Relaxed structures: Ge0.875Sn0.125/Si0.09375Ge0.78125Sn0.125 on Ge0.9Sn0.1(001)

Each layer is strained to the substrate's lattice, and an alloy is one quasirandom cell.

Bulk Si0.09375Ge0.78125Sn0.125, strained in its (001) plane (25 Ge, 3 Si and 4 Sn atoms), relaxed in r2SCAN+rVV10:
32
Lattice="8.1162 0 0 0 8.1162 0 0 0 11.4887" pbc="T T T"
Ge 0.031 4.081 0.726
Ge 8.102 8.098 0.724
Ge 4.022 4.147 0.83
Ge 4.068 8.035 0.827
Ge 6.104 8.085 2.139
Si 1.993 4.11 2.183
Ge 6.119 4.084 2.16
Ge 2.011 8.063 2.159
Ge 1.937 2.04 3.491
Ge 6.181 1.994 3.493
Si 2.024 6.077 3.565
Ge 6.094 6.117 3.573
Si 8.109 1.921 4.901
Ge 0.024 6.182 4.899
Sn 4.069 2.022 5.008
Ge 4.043 6.103 4.985
Sn 8.045 4.041 6.32
Ge 0.006 0.001 6.392
Ge 4.147 4.158 6.466
Ge 4.047 8.027 6.528
Ge 1.991 8.079 7.895
Ge 6.12 8.087 7.882
Sn 2.076 4.082 7.975
Ge 6.056 4.098 7.957
Ge 6.153 2.023 9.283
Ge 1.948 1.914 9.356
Ge 6.096 6.104 9.384
Ge 2.022 6.188 9.456
Sn 4.061 2.009 10.826
Ge 8.103 2.017 10.798
Ge 4.068 6.119 10.833
Ge 8.106 6.102 10.806

A superlattice of the two layers (80 Ge, 6 Si and 10 Sn atoms), relaxed in r2SCAN:
96
Lattice="8.1162 0 0 0 8.1162 0 0 0 34.5941" pbc="T T T"
Ge 0.009 0.001 0.645
Ge 8.111 4.051 0.656
Ge 4.063 4.15 0.778
Ge 4.049 8.017 0.77
Ge 1.993 4.09 2.094
Ge 6.124 4.087 2.141
Ge 1.992 8.075 2.126
Ge 6.124 8.079 2.121
Ge 1.949 2.047 3.434
Ge 6.174 2.02 3.502
Ge 2.005 6.058 3.571
Ge 6.112 6.087 3.605
Ge 0.047 2.043 4.958
Sn 4.021 2.039 4.973
Ge 0.021 6.069 5.008
Ge 4.038 6.061 5.008
Ge 0.104 0 6.352
Ge 0.023 4.057 6.434
Ge 4.046 4.12 6.535
Ge 3.941 8.034 6.453
Sn 6.112 0.055 7.852
Ge 6.124 4.024 7.865
Ge 2.002 4.086 7.94
Ge 1.99 8.082 7.929
Ge 1.952 2.025 9.309
Ge 6.182 2.126 9.38
Ge 2.01 6.086 9.427
Sn 6.092 6.014 9.512
Ge 0.027 2.05 10.852
Sn 4.048 2.046 10.861
Ge 0.106 6.08 10.953
Ge 3.945 6.074 10.974
Ge 0.021 0.007 12.307
Ge 0.047 4.06 12.324
Ge 4.016 4.118 12.435
Ge 4.044 8.059 12.409
Ge 6.124 4.087 13.741
Ge 1.995 4.062 13.816
Ge 2.001 8.114 13.788
Ge 6.121 8.089 13.764
Ge 6.18 2.043 15.131
Ge 1.941 2.029 15.169
Ge 2.013 6.087 15.222
Ge 6.108 6.074 15.219
Sn 4.062 2.052 16.644
Ge 0.007 6.081 16.634
Ge 4.055 6.068 16.64
Ge 0.004 2.037 16.652
Ge 0.01 8.091 18.037
Ge 0.032 4.086 18.081
Ge 4.052 8.029 18.093
Ge 4.028 4.146 18.189
Ge 6.097 8.08 19.431
Si 1.996 4.111 19.535
Ge 6.123 4.085 19.518
Ge 2.025 8.061 19.489
Ge 1.941 2.035 20.839
Ge 6.179 1.978 20.828
Si 2.029 6.081 20.913
Ge 6.09 6.129 20.912
Si 8.107 1.916 22.249
Ge 0.023 6.188 22.247
Ge 4.044 6.108 22.342
Sn 4.072 2.019 22.361
Sn 8.046 4.042 23.678
Ge 0.007 0.003 23.754
Ge 4.149 4.159 23.828
Ge 4.046 8.03 23.893
Ge 6.119 8.088 25.25
Ge 6.055 4.099 25.329
Ge 1.991 8.079 25.267
Sn 2.078 4.081 25.35
Ge 1.95 1.909 26.74
Ge 6.148 2.02 26.661
Ge 6.091 6.11 26.764
Ge 2.024 6.194 26.841
Sn 4.063 1.994 28.225
Ge 8.098 2.014 28.18
Ge 4.069 6.134 28.238
Ge 8.101 6.106 28.19
Ge 0.028 4.081 29.595
Ge 8.09 8.098 29.612
Ge 4.018 4.144 29.702
Ge 4.074 8.038 29.765
Ge 6.116 4.082 31.029
Si 1.989 4.11 31.051
Ge 1.98 8.065 31.073
Ge 6.129 8.089 31.09
Ge 6.202 2.039 32.422
Ge 1.912 2.064 32.389
Si 2.001 6.053 32.457
Ge 6.104 6.072 32.489
Si 0.005 2.039 33.867
Sn 4.052 2.033 33.88
Ge 0.027 6.073 33.853
Ge 4.023 6.075 33.857
